Relaxed structures: Ia-3 Lu2O3(110) on F-43m GaAs(110)

2 cells of Lu2O3(110) on 6 of GaAs(110), with [001] along [1-1-1]; the film is strained by −4.4% and −4.4% in the plane and +4.3% along its normal. The learned potential PET-MAD placed the film on the substrate, for up to three pairs of terminations. DFT then relaxed up to 6 Å on each side of the interface, with the rest of the substrate held and the rest of the film rigid, and the same atoms of each slab alone.

The interface (72 As, 72 Ga, 80 Lu and 120 O atoms), relaxed in r2SCAN+rVV10:
344
Lattice="7.9899 5.6497 0 -7.9899 11.2994 0 0 0 56" pbc="T T F"
As -0.008 1.229 6.862
As -4.003 6.878 6.862
As -0.008 6.878 6.862
As 3.987 6.878 6.862
As -4.003 12.528 6.862
As -0.008 12.528 6.862
Ga 1.99 2.421 7.531
Ga -2.005 8.071 7.531
Ga 1.99 8.071 7.531
Ga 5.985 8.071 7.531
Ga -2.005 13.72 7.531
Ga 1.99 13.72 7.531
Ga -0.001 0.015 9.015
Ga -3.996 5.665 9.015
Ga -0.001 5.665 9.015
Ga 3.994 5.665 9.015
Ga -3.996 11.314 9.015
Ga -0.001 11.314 9.015
As -2 4.246 9.115
As 1.995 4.246 9.115
As 5.99 4.246 9.115
As -5.995 9.896 9.115
As -2 9.896 9.115
As 1.995 9.896 9.115
As -0.001 1.387 11.081
Ga 1.997 2.811 11.112
As -3.996 7.037 11.081
As -0.001 7.037 11.081
As 3.994 7.037 11.081
Ga -1.998 8.46 11.112
Ga 1.997 8.46 11.112
Ga 5.992 8.46 11.112
As -3.996 12.687 11.081
As -0.001 12.687 11.081
Ga -1.998 14.11 11.112
Ga 1.997 14.11 11.112
Ga 0 0 13.094
As -1.998 4.237 13.094
As 1.998 4.237 13.094
As 5.992 4.237 13.094
Ga -3.995 5.65 13.094
Ga 0 5.65 13.094
Ga 3.995 5.65 13.094
As -5.992 9.887 13.094
As -1.997 9.887 13.094
As 1.997 9.887 13.094
Ga -3.995 11.299 13.094
Ga 0 11.299 13.094
As 0 1.412 15.092
Ga -1.997 2.825 15.092
Ga 1.998 2.825 15.092
As -3.995 7.062 15.092
As 0 7.062 15.092
As 3.995 7.062 15.092
Ga -5.992 8.475 15.092
Ga -1.998 8.475 15.092
Ga 1.998 8.475 15.092
As -3.995 12.712 15.092
As 0 12.712 15.092
Ga -1.998 14.124 15.092
Ga 0 0 17.089
As -1.998 4.237 17.089
As 1.998 4.237 17.089
As 5.992 4.237 17.089
Ga -3.995 5.65 17.089
Ga 0 5.65 17.089
Ga 3.995 5.65 17.089
As -5.992 9.887 17.089
As -1.997 9.887 17.089
As 1.997 9.887 17.089
Ga -3.995 11.299 17.089
Ga 0 11.299 17.089
As 0 1.412 19.087
Ga -1.997 2.825 19.087
Ga 1.998 2.825 19.087
As -3.995 7.062 19.087
As 0 7.062 19.087
As 3.995 7.062 19.087
Ga -5.992 8.475 19.087
Ga -1.998 8.475 19.087
Ga 1.998 8.475 19.087
As -3.995 12.712 19.087
As 0 12.712 19.087
Ga -1.998 14.124 19.087
Ga 0 0 21.084
As -1.998 4.237 21.084
As 1.998 4.237 21.084
As 5.992 4.237 21.084
Ga -3.995 5.65 21.084
Ga 0 5.65 21.084
Ga 3.995 5.65 21.084
As -5.992 9.887 21.084
As -1.997 9.887 21.084
As 1.997 9.887 21.084
Ga -3.995 11.299 21.084
Ga 0 11.299 21.084
As 0 1.412 23.082
Ga -1.997 2.825 23.082
Ga 1.998 2.825 23.082
As -3.995 7.062 23.082
As 0 7.062 23.082
As 3.995 7.062 23.082
Ga -5.992 8.475 23.082
Ga -1.998 8.475 23.082
Ga 1.998 8.475 23.082
As -3.995 12.712 23.082
As 0 12.712 23.082
Ga -1.998 14.124 23.082
Ga 4.024 5.602 25.023
Ga 0.007 16.927 25.049
As -1.993 4.249 25.055
As 2.019 4.195 25.092
Ga 0.021 5.625 25.054
Ga -3.992 5.674 25.105
As -5.965 9.895 25.09
As -1.999 9.9 25.074
As 2.009 9.9 25.052
Ga 0.01 11.314 25.086
As -1.978 15.486 25.109
Ga -3.976 11.338 25.159
As 0.018 1.456 27.027
As 0 7.096 27.009
As 4.043 7.096 26.963
Ga -2.018 8.466 27.05
Ga 2.022 8.467 27.019
Ga 2.107 2.772 27.112
Ga -1.996 2.906 27.089
Ga -5.917 8.512 27.111
As 0.049 12.758 27.106
As -3.989 7.023 27.169
Ga -2.016 14.098 27.164
As -3.943 12.612 27.309
Ga 4.016 5.29 28.51
Ga -0.007 16.564 28.548
Ga -0.004 5.331 28.642
Ga 0.102 10.885 28.638
As 1.999 4.127 29.146
As 2.04 9.587 29.132
Ga 3.914 11.167 29.146
As -1.98 4.094 29.2
As -1.906 9.664 29.151
As -5.929 9.778 29.254
As -2.005 15.4 29.296
Ga -3.86 11.124 29.451
O -4.275 6.355 30.821
O -3.592 11.528 31.313
O 0.548 1.879 31.627
Lu 0.749 8.337 31.564
O 3.177 3.211 31.721
O 0.856 6.271 31.745
O 4.36 8.667 31.723
O 0.688 10.517 31.744
Lu -7.473 11.073 31.651
Lu -1.555 2.265 31.76
Lu -5.455 7.936 31.776
Lu -1.425 10.677 31.824
Lu 2.589 5.148 31.888
O 6.524 5.729 31.986
Lu -2.993 13.634 32.05
Lu -3.058 5.059 32.093
O -1.115 12.684 32.051
O 0.875 14.734 32.091
O -1.168 4.236 32.184
O -1.159 8.547 32.175
Lu 1.865 2.319 33.217
O -4.226 8.826 33.172
O 3.748 6.025 33.35
O -6.339 11.414 33.408
Lu -0.206 5.426 33.542
O 1.656 8.503 33.473
Lu 1.765 10.683 33.509
O -2.157 6.28 33.61
Lu -4.235 10.936 33.554
O 1.822 12.753 33.609
Lu -0.19 13.725 33.609
O -2.05 14.733 33.616
O 1.672 4.387 33.651
Lu 3.821 8.129 33.679
Lu 5.736 5.49 33.95
O 5.92 7.681 33.908
Lu -2.255 8.323 33.934
O 3.794 10.299 33.911
O -2.124 10.545 33.872
O -4.078 13.014 33.854
Lu -5.306 8.29 35.229
Lu 2.668 5.449 35.26
O 1.076 2.093 35.362
O -1.155 4.388 35.355
O 0.666 6.285 35.42
O 0.984 10.535 35.424
O -1.157 12.831 35.392
O 0.703 14.75 35.397
Lu -2.956 5.461 35.524
Lu -6.872 11.189 35.508
Lu -2.971 13.906 35.504
Lu 1.087 8.305 35.569
O -4.798 10.367 35.589
O 4.566 4.668 35.686
O 7.029 5.788 35.67
O -3.431 7.526 35.7
O 3.14 7.511 35.698
O -0.995 8.619 35.666
Lu -1.057 2.338 35.787
Lu -1.133 10.797 35.815
Lu -0.042 5.196 37.124
O 3.8 10.262 37.08
O -4.19 13.087 37.08
Lu -0.042 13.67 37.124
O 2.103 4.633 37.173
O 2.103 13.108 37.173
O 5.517 7.411 37.35
O -2.473 10.236 37.35
Lu 1.791 2.469 37.404
Lu 5.786 5.294 37.406
Lu -2.204 8.119 37.406
Lu 1.791 10.944 37.404
O -1.933 6 37.465
O -1.933 14.475 37.465
O 1.479 8.781 37.637
O -6.511 11.606 37.637
O -0.219 3.152 37.73
Lu 3.626 8.219 37.685
Lu -4.364 11.044 37.685
O -0.219 11.627 37.73
Lu -3.315 5.45 39.012
Lu -3.314 13.924 39.012
O 6.988 5.895 39.14
O -1.002 8.72 39.14
O 4.557 4.815 39.162
O 0.42 5.89 39.157
O -3.433 7.64 39.162
O 0.42 14.365 39.157
Lu -1.425 2.317 39.295
Lu 2.465 5.067 39.295
Lu -5.525 7.892 39.295
Lu -1.425 10.791 39.295
O 2.556 2.859 39.431
O 2.925 7.12 39.426
O 4.751 9.057 39.45
O -5.065 9.945 39.426
O 2.556 11.333 39.431
O -3.239 11.882 39.45
Lu 0.904 7.969 39.575
Lu -7.086 10.794 39.575
O -0.236 3.169 40.86
Lu 5.829 5.106 40.899
O -2.347 5.717 40.946
Lu -2.16 7.931 40.899
O -0.236 11.644 40.86
O -2.347 14.192 40.946
O 1.887 9.082 41.126
O -6.103 11.906 41.126
Lu -0.207 5.294 41.182
O 5.692 7.154 41.241
Lu 3.791 8.117 41.182
O -2.297 9.979 41.241
Lu -4.199 10.942 41.182
Lu -0.207 13.769 41.182
O 1.933 4.872 41.418
O 1.933 13.347 41.418
Lu 1.75 2.656 41.465
O -0.177 7.418 41.507
Lu 1.75 11.131 41.465
O -0.177 15.893 41.507
Lu -1.315 2.619 42.79
Lu -1.315 11.094 42.79
O 5.018 4.905 42.932
O 2.825 7.182 42.917
O -2.972 7.73 42.932
O 4.653 9.118 42.939
O -5.165 10.007 42.917
O -3.337 11.943 42.939
Lu -2.878 5.522 43.068
Lu 1.015 8.273 43.071
Lu -6.975 11.098 43.071
Lu -2.878 13.997 43.068
O 0.589 1.87 43.227
O 3.02 2.949 43.204
O -0.83 4.696 43.209
O 0.589 10.344 43.227
O 3.02 11.424 43.204
O -0.83 13.17 43.209
Lu 2.899 5.139 43.353
Lu -5.091 7.964 43.353
O -0.205 7.423 44.62
O -0.205 15.898 44.62
O 6.109 7.473 44.745
Lu 3.964 8.021 44.709
O -1.881 10.298 44.745
Lu -4.026 10.845 44.709
O 1.516 4.571 44.911
O 1.516 13.046 44.911
Lu 1.824 2.473 44.976
Lu 5.771 5.283 44.962
Lu -2.219 8.108 44.962
O 2.065 8.825 45.017
Lu 1.824 10.947 44.976
O -5.924 11.65 45.017
Lu -0.391 5.389 45.233
O -2.549 5.941 45.237
Lu -0.391 13.864 45.233
O -2.549 14.415 45.237
O 3.759 5.969 45.323
O -4.231 8.793 45.323
Lu 0.7 8.301 46.58
Lu -7.29 11.126 46.58
O 0.562 1.996 46.693
O 0.562 10.471 46.693
O 3.002 3.048 46.772
O 4.407 8.727 46.76
O 3.002 11.522 46.772
O -3.583 11.552 46.76
Lu -1.518 2.288 46.906
Lu -1.518 10.762 46.906
Lu 2.596 5.109 46.957
O 6.534 5.682 46.984
O 0.79 6.23 46.969
Lu -5.394 7.934 46.957
O -1.456 8.507 46.984
O 0.79 14.705 46.969
O -1.085 4.367 47.066
O -1.085 12.841 47.066
Lu -3.088 5.195 47.405
Lu -3.088 13.67 47.405
Lu 1.858 2.235 48.468
O 3.806 5.957 48.458
O 1.607 8.504 48.498
O -4.184 8.782 48.458
Lu 1.858 10.71 48.468
O -6.383 11.329 48.498
Lu -0.125 5.389 48.612
Lu -0.125 13.864 48.612
Lu 3.75 8.126 48.702
Lu -4.24 10.951 48.702
O 1.497 4.217 48.913
Lu 5.739 5.568 48.909
Lu -2.251 8.393 48.909
O 1.497 12.692 48.913
O -1.954 6.327 48.963
O 5.95 7.679 48.984
O -2.04 10.504 48.984
O -1.954 14.802 48.963
O 3.771 10.182 49.082
O -4.219 13.007 49.082

The strained slab of Ia-3 Lu2O3(110) alone (80 Lu and 120 O atoms), relaxed in r2SCAN+rVV10:
200
Lattice="7.9899 5.6497 0 -7.9899 11.2994 0 0 0 30.72" pbc="T T F"
O 0.595 1.866 6.703
O 3.188 3.173 6.656
Lu 0.596 8.258 6.713
O 4.449 8.581 6.744
O 0.596 10.341 6.703
Lu -7.394 11.082 6.713
O -3.541 11.406 6.744
O 3.188 11.648 6.656
O 0.932 6.213 6.847
O 0.932 14.688 6.847
Lu -1.504 2.219 6.934
Lu -1.504 10.694 6.934
Lu 2.645 5.1 6.987
O 6.603 5.662 7.048
Lu -5.345 7.925 6.987
O -1.387 8.487 7.048
O -1.104 4.226 7.097
O -1.104 12.701 7.097
Lu -3.07 5 7.191
Lu -3.07 13.475 7.191
Lu 1.885 2.272 8.317
Lu 1.885 10.747 8.317
O 3.799 5.974 8.426
O -4.191 8.799 8.426
O 1.651 8.516 8.497
O -6.339 11.341 8.497
Lu -0.177 5.311 8.606
Lu -0.177 13.785 8.606
O 1.744 4.333 8.725
O -2.084 6.229 8.677
Lu 3.813 8.085 8.717
Lu -4.177 10.91 8.717
O 1.744 12.808 8.725
O -2.084 14.704 8.677
Lu 5.776 5.447 9.033
O 5.95 7.659 8.984
Lu -2.214 8.271 9.033
O 3.868 10.195 9.018
O -2.039 10.484 8.984
O -4.122 13.02 9.018
Lu 2.703 5.437 10.343
Lu -5.287 8.262 10.343
O 1.095 2.073 10.43
O -1.105 4.353 10.422
O 1.095 10.548 10.43
O -1.105 12.828 10.422
O 0.708 6.277 10.46
O 0.708 14.752 10.46
Lu -2.92 5.424 10.599
Lu 1.148 8.338 10.611
Lu -6.842 11.162 10.611
Lu -2.92 13.899 10.599
O 7.056 5.776 10.745
O -0.933 8.6 10.745
O 4.608 4.664 10.772
O -3.382 7.489 10.772
O 3.188 7.499 10.75
O -4.802 10.324 10.75
Lu -1.025 2.315 10.878
Lu -1.025 10.79 10.878
O 2.146 4.624 12.247
Lu 0.001 5.186 12.199
O 3.843 10.253 12.155
O -4.146 13.077 12.155
O 2.146 13.098 12.247
Lu 0.001 13.661 12.199
O 5.56 7.401 12.424
O -2.43 10.226 12.424
Lu 1.834 2.459 12.479
Lu 5.829 5.284 12.481
O -1.89 5.99 12.539
Lu -2.161 8.109 12.481
Lu 1.834 10.934 12.479
O -1.89 14.465 12.539
O 1.523 8.771 12.712
O -6.467 11.596 12.712
O -0.175 3.143 12.804
Lu 3.669 8.209 12.76
Lu -4.321 11.034 12.76
O -0.175 11.617 12.804
Lu -3.271 5.44 14.086
Lu -3.271 13.915 14.086
O 4.6 4.805 14.237
O 0.464 5.88 14.232
O 7.031 5.886 14.214
O -3.39 7.63 14.237
O -0.958 8.71 14.214
O 0.464 14.355 14.232
Lu -1.382 2.307 14.37
Lu 2.508 5.057 14.369
Lu -5.482 7.882 14.369
Lu -1.382 10.782 14.37
O 2.599 2.849 14.506
O 2.968 7.111 14.501
O 4.794 9.048 14.524
O -5.022 9.936 14.501
O 2.599 11.323 14.506
O -3.196 11.873 14.524
Lu 0.947 7.96 14.649
Lu -7.043 10.784 14.649
O -0.192 3.16 15.935
O -0.192 11.634 15.935
Lu 5.873 5.096 15.973
O -2.304 5.707 16.021
Lu -2.117 7.921 15.973
O -2.304 14.182 16.021
O 1.93 9.072 16.2
O -6.06 11.897 16.2
Lu -0.164 5.284 16.257
O 5.736 7.144 16.316
Lu 3.834 8.108 16.257
O -2.254 9.969 16.316
Lu -4.156 10.933 16.257
Lu -0.164 13.759 16.257
Lu 1.793 2.647 16.54
O 1.976 4.862 16.492
Lu 1.793 11.121 16.54
O 1.976 13.337 16.492
O -0.134 7.408 16.582
O -0.134 15.883 16.582
Lu -1.272 2.609 17.864
Lu -1.272 11.084 17.864
O 5.061 4.895 18.007
O 2.868 7.172 17.991
O -2.929 7.72 18.007
O 4.697 9.109 18.013
O -5.122 9.997 17.991
O -3.293 11.934 18.013
Lu -2.834 5.513 18.143
Lu 1.058 8.263 18.146
Lu -6.931 11.088 18.146
Lu -2.834 13.987 18.143
O 0.632 1.86 18.302
O 3.063 2.94 18.278
O -0.787 4.686 18.283
O 0.632 10.335 18.302
O 3.063 11.414 18.278
O -0.787 13.161 18.283
Lu 2.942 5.129 18.427
Lu -5.047 7.954 18.427
O -0.162 7.414 19.695
O -0.162 15.888 19.695
O 6.152 7.463 19.819
Lu 4.008 8.011 19.783
O -1.838 10.288 19.819
Lu -3.982 10.836 19.783
O 1.559 4.562 19.986
Lu 5.814 5.274 20.036
Lu -2.175 8.099 20.036
O 1.559 13.036 19.986
Lu 1.868 2.463 20.05
O 2.109 8.815 20.092
Lu 1.868 10.938 20.05
O -5.881 11.64 20.092
Lu -0.348 5.379 20.307
O -2.506 5.931 20.311
Lu -0.348 13.854 20.307
O -2.506 14.405 20.311
O 3.803 5.959 20.397
O -4.187 8.784 20.397
Lu 0.744 8.292 21.654
Lu -7.246 11.117 21.654
O 0.605 1.987 21.768
O 3.045 3.038 21.847
O 4.45 8.717 21.834
O 0.605 10.461 21.768
O -3.539 11.542 21.834
O 3.045 11.512 21.847
Lu -1.475 2.278 21.98
Lu 2.639 5.099 22.032
O 0.834 6.221 22.044
Lu -5.351 7.924 22.032
Lu -1.475 10.752 21.98
O 0.834 14.695 22.044
O -1.042 4.357 22.141
O 6.577 5.672 22.059
O -1.412 8.497 22.059
O -1.042 12.832 22.141
Lu -3.045 5.186 22.48
Lu -3.045 13.66 22.48
Lu 1.901 2.225 23.543
O 3.849 5.948 23.532
O -4.141 8.773 23.532
Lu 1.901 10.7 23.543
O 1.65 8.494 23.572
O -6.34 11.319 23.572
Lu -0.081 5.38 23.687
Lu -0.081 13.854 23.687
Lu 3.793 8.117 23.776
Lu -4.197 10.941 23.776
O 1.54 4.207 23.987
Lu 5.782 5.559 23.983
O -1.911 6.317 24.037
Lu -2.208 8.383 23.983
O 1.54 12.682 23.987
O -1.911 14.792 24.037
O 5.993 7.669 24.059
O -1.997 10.494 24.059
O 3.814 10.172 24.157
O -4.176 12.997 24.157

The interface (72 As, 72 Ga, 80 Lu and 120 O atoms), relaxed in r2SCAN+rVV10:
344
Lattice="7.9899 5.6497 0 -7.9899 11.2994 0 0 0 56" pbc="T T F"
As -0.008 1.229 6.888
As -4.003 6.878 6.888
As -0.008 6.878 6.888
As 3.987 6.878 6.888
As -4.003 12.528 6.888
As -0.008 12.528 6.888
Ga 1.99 2.421 7.557
Ga -2.005 8.071 7.557
Ga 1.99 8.071 7.557
Ga 5.985 8.071 7.557
Ga -2.005 13.72 7.557
Ga 1.99 13.72 7.557
Ga -0.001 0.015 9.041
Ga -3.996 5.665 9.041
Ga -0.001 5.665 9.041
Ga 3.994 5.665 9.041
Ga -3.996 11.314 9.041
Ga -0.001 11.314 9.041
As -2 4.246 9.141
As 1.995 4.246 9.141
As 5.99 4.246 9.141
As -5.995 9.896 9.141
As -2 9.896 9.141
As 1.995 9.896 9.141
As -0.001 1.387 11.107
Ga 1.997 2.811 11.139
As -3.996 7.037 11.107
As -0.001 7.037 11.107
As 3.994 7.037 11.107
Ga -1.998 8.46 11.139
Ga 1.997 8.46 11.139
Ga 5.992 8.46 11.139
As -3.996 12.687 11.107
As -0.001 12.687 11.107
Ga -1.998 14.11 11.139
Ga 1.997 14.11 11.139
Ga 0 0 13.121
As -1.998 4.237 13.121
As 1.998 4.237 13.121
As 5.992 4.237 13.121
Ga -3.995 5.65 13.121
Ga 0 5.65 13.121
Ga 3.995 5.65 13.121
As -5.992 9.887 13.121
As -1.997 9.887 13.121
As 1.997 9.887 13.121
Ga -3.995 11.299 13.121
Ga 0 11.299 13.121
As 0 1.412 15.118
Ga -1.997 2.825 15.118
Ga 1.998 2.825 15.118
As -3.995 7.062 15.118
As 0 7.062 15.118
As 3.995 7.062 15.118
Ga -5.992 8.475 15.118
Ga -1.998 8.475 15.118
Ga 1.998 8.475 15.118
As -3.995 12.712 15.118
As 0 12.712 15.118
Ga -1.998 14.124 15.118
Ga 0 0 17.116
As -1.998 4.237 17.116
As 1.998 4.237 17.116
As 5.992 4.237 17.116
Ga -3.995 5.65 17.116
Ga 0 5.65 17.116
Ga 3.995 5.65 17.116
As -5.992 9.887 17.116
As -1.997 9.887 17.116
As 1.997 9.887 17.116
Ga -3.995 11.299 17.116
Ga 0 11.299 17.116
As 0 1.412 19.113
Ga -1.997 2.825 19.113
Ga 1.998 2.825 19.113
As -3.995 7.062 19.113
As 0 7.062 19.113
As 3.995 7.062 19.113
Ga -5.992 8.475 19.113
Ga -1.998 8.475 19.113
Ga 1.998 8.475 19.113
As -3.995 12.712 19.113
As 0 12.712 19.113
Ga -1.998 14.124 19.113
Ga 0 0 21.11
As -1.998 4.237 21.11
As 1.998 4.237 21.11
As 5.992 4.237 21.11
Ga -3.995 5.65 21.11
Ga 0 5.65 21.11
Ga 3.995 5.65 21.11
As -5.992 9.887 21.11
As -1.997 9.887 21.11
As 1.997 9.887 21.11
Ga -3.995 11.299 21.11
Ga 0 11.299 21.11
As 0 1.412 23.108
Ga -1.997 2.825 23.108
Ga 1.998 2.825 23.108
As -3.995 7.062 23.108
As 0 7.062 23.108
As 3.995 7.062 23.108
Ga -5.992 8.475 23.108
Ga -1.998 8.475 23.108
Ga 1.998 8.475 23.108
As -3.995 12.712 23.108
As 0 12.712 23.108
Ga -1.998 14.124 23.108
As -1.994 4.209 25.133
As 1.968 4.218 25.117
As 6.003 4.279 25.074
Ga 3.967 5.639 25.093
Ga -0.008 5.656 25.114
As -5.988 9.897 25.063
As -1.979 9.855 25.132
As 2.029 9.872 25.12
Ga -3.977 11.271 25.053
Ga 0.02 11.27 25.06
Ga 0.01 0.034 25.153
Ga -3.964 5.661 25.15
As -3.991 12.829 26.94
As 0.051 12.802 26.985
Ga 1.916 2.808 27.14
As 3.981 7.034 27.136
Ga 6.014 8.43 27.143
Ga -5.886 8.5 27.052
Ga -1.975 14.174 27.054
As -3.944 7.034 27.206
As 0.028 7.074 27.155
Ga -1.977 8.482 27.195
Ga 2.016 8.52 27.179
As -0.029 1.315 27.259
Ga -3.951 11.046 28.487
Ga 0.023 11.007 28.529
Ga 3.95 5.156 28.673
Ga 0.033 5.245 28.759
As -5.868 9.79 29.07
As -2.005 4.02 29.245
As -2.032 15.238 29.24
Ga -0.043 16.633 29.233
As 1.965 3.948 29.315
Ga -3.939 5.641 29.277
As 2.022 9.839 29.254
As -1.997 9.873 29.269
O -3.579 6.482 30.933
O -0.081 0.205 31.068
Lu 0.075 2.314 31.593
O 1.841 6.029 31.568
O -0.244 8.47 31.706
O -6.079 8.797 31.674
Lu -0.056 10.582 31.68
Lu 1.919 8.099 31.817
O -0.328 12.647 31.771
O 4.099 3.468 31.877
Lu -2.095 5.249 31.945
Lu -5.974 10.881 31.866
Lu -2.158 13.676 31.89
O -0.289 4.299 31.963
Lu -4.138 8.291 32.035
O 3.996 7.636 32.125
O -3.938 10.448 32.095
Lu 3.746 5.468 32.187
O 1.844 1.679 32.32
O 1.861 10.249 32.288
Lu 0.794 13.781 33.263
Lu 0.794 5.467 33.363
O -0.845 1.963 33.484
O 4.881 10.002 33.507
O -1.207 14.689 33.457
O -1.272 6.23 33.594
O -0.875 10.484 33.622
O -3.051 12.772 33.562
Lu 3.142 2.617 33.67
Lu 7.213 5.459 33.685
Lu -0.79 8.282 33.721
O 2.76 13.017 33.737
O -2.895 8.541 33.826
O -6.764 10.318 33.794
Lu 3.03 10.967 33.816
O 2.666 4.689 33.886
O 5.139 5.728 33.872
O 1.266 7.53 33.862
Lu 5 7.893 33.939
Lu -3 10.711 33.982
O 1.92 1.752 35.285
Lu -1.931 5.122 35.334
O 1.88 10.218 35.339
O 0.23 13.05 35.334
Lu -1.915 13.617 35.289
O 0.201 4.579 35.35
O 3.628 7.372 35.523
O -4.388 10.158 35.528
Lu -0.077 2.427 35.559
O 4.19 3.149 35.645
Lu 3.892 5.255 35.603
Lu -4.111 8.056 35.569
Lu -0.132 10.893 35.629
O -3.822 5.945 35.672
O 7.557 5.885 35.768
O -2.095 3.081 35.886
Lu 1.725 8.162 35.884
O -0.416 8.744 35.854
Lu -6.261 11.003 35.853
O -2.125 11.595 35.926
Lu 2.785 2.574 37.19
Lu 2.785 11.048 37.19
O 2.658 4.763 37.34
O -1.481 5.839 37.333
O 5.093 5.841 37.318
O -5.332 7.588 37.34
O -2.897 8.666 37.318
O -1.481 14.314 37.333
Lu 0.569 5.015 37.469
Lu 4.668 7.911 37.472
Lu -3.322 10.736 37.472
Lu 0.569 13.489 37.469
O 0.666 2.808 37.609
O 1.029 7.071 37.605
O 2.857 9.003 37.628
O -6.961 9.896 37.605
O 0.666 11.283 37.609
O -5.133 11.828 37.628
Lu 6.995 5.09 37.754
Lu -0.995 7.915 37.754
O -2.131 3.124 39.035
O -2.131 11.598 39.035
O 3.742 2.848 39.128
Lu 3.927 5.058 39.079
Lu -4.063 7.883 39.079
O 3.742 11.322 39.128
O -0.015 0.555 39.305
O -0.015 9.029 39.305
Lu -2.103 5.245 39.359
O 3.799 7.109 39.42
Lu 1.891 8.07 39.361
O -4.191 9.933 39.42
Lu -6.098 10.895 39.361
Lu -2.103 13.72 39.359
Lu -0.146 2.607 39.64
O 0.039 4.818 39.592
Lu -0.146 11.082 39.64
O 0.039 13.293 39.592
O 5.912 4.543 39.684
O -2.078 7.368 39.684
Lu 4.778 8.227 40.966
Lu -3.212 11.052 40.966
O 3.118 4.853 41.112
O 0.924 7.137 41.094
O -4.872 7.678 41.112
O 2.752 9.069 41.117
O -5.237 11.894 41.117
O 0.924 15.611 41.094
Lu 3.212 2.651 41.249
Lu 7.102 5.402 41.25
Lu -0.888 8.227 41.25
Lu 3.212 11.125 41.249
O 1.123 2.902 41.381
O -2.726 4.654 41.386
O 6.678 7.475 41.405
O -1.312 10.3 41.405
O 1.123 11.376 41.381
O -2.726 13.129 41.386
Lu 0.996 5.09 41.53
Lu 0.996 13.564 41.53
O 5.902 4.564 42.815
O -2.088 7.389 42.815
O 4.204 7.405 42.901
Lu 2.054 7.966 42.854
O -3.786 10.229 42.901
Lu -5.936 10.791 42.854
Lu -0.105 2.418 43.137
O -0.38 4.534 43.08
Lu 3.889 5.246 43.137
Lu -4.101 8.071 43.137
Lu -0.106 10.892 43.137
O -0.38 13.008 43.08
O 0.169 0.303 43.196
O 0.169 8.778 43.196
O 3.573 3.087 43.372
Lu -2.267 5.346 43.42
O 3.573 11.562 43.372
Lu -2.266 13.821 43.42
O 1.876 5.925 43.462
O -6.113 8.75 43.462
Lu 6.756 5.386 44.768
Lu -1.234 8.211 44.768
O -1.34 1.932 44.886
O 1.109 3.046 44.865
O 2.518 8.682 44.874
O -1.34 10.407 44.886
O -5.472 11.507 44.874
O 1.109 11.521 44.865
Lu 4.56 7.835 45.025
Lu -3.43 10.66 45.025
Lu 0.667 5.114 45.054
Lu 0.667 13.588 45.054
O -2.973 4.252 45.178
O 4.624 5.617 45.221
O -1.162 6.169 45.222
O -3.366 8.442 45.221
O -2.973 12.726 45.178
O -1.162 14.644 45.222
Lu 3.021 2.282 45.303
Lu 3.021 10.757 45.303
Lu -0.077 2.264 46.624
O 1.884 5.977 46.638
O -6.106 8.802 46.638
Lu -0.077 10.738 46.624
O 7.745 5.687 46.681
O -0.245 8.512 46.681
Lu 1.913 8.096 46.941
Lu -6.077 10.921 46.941
O 3.975 3.37 46.951
O -0.167 4.31 46.985
O -4.015 6.195 46.951
O -0.167 12.784 46.985
Lu -2.092 5.213 47.088
Lu -2.092 13.688 47.088
O 1.906 1.738 47.221
O 4.103 7.692 47.167
O 1.906 10.213 47.221
O -3.886 10.517 47.167
Lu 3.869 5.435 47.383
Lu -4.121 8.26 47.383
Lu 0.825 5.538 48.497
Lu 0.825 14.013 48.497
O -0.838 2.077 48.645
O -1.149 6.308 48.592
O -0.838 10.552 48.645
O -1.149 14.783 48.592
Lu 3.046 2.589 48.706
Lu 3.046 11.064 48.706
Lu 7.246 5.509 48.763
Lu -0.744 8.334 48.763
O 1.316 7.614 48.934
O 4.784 9.999 48.897
O -6.673 10.439 48.934
O -3.206 12.824 48.897
O 5.143 5.86 49.018
Lu 5.15 7.948 48.98
O -2.847 8.685 49.018
Lu -2.84 10.773 48.98
O 2.547 4.527 49.056
O 2.547 13.001 49.056
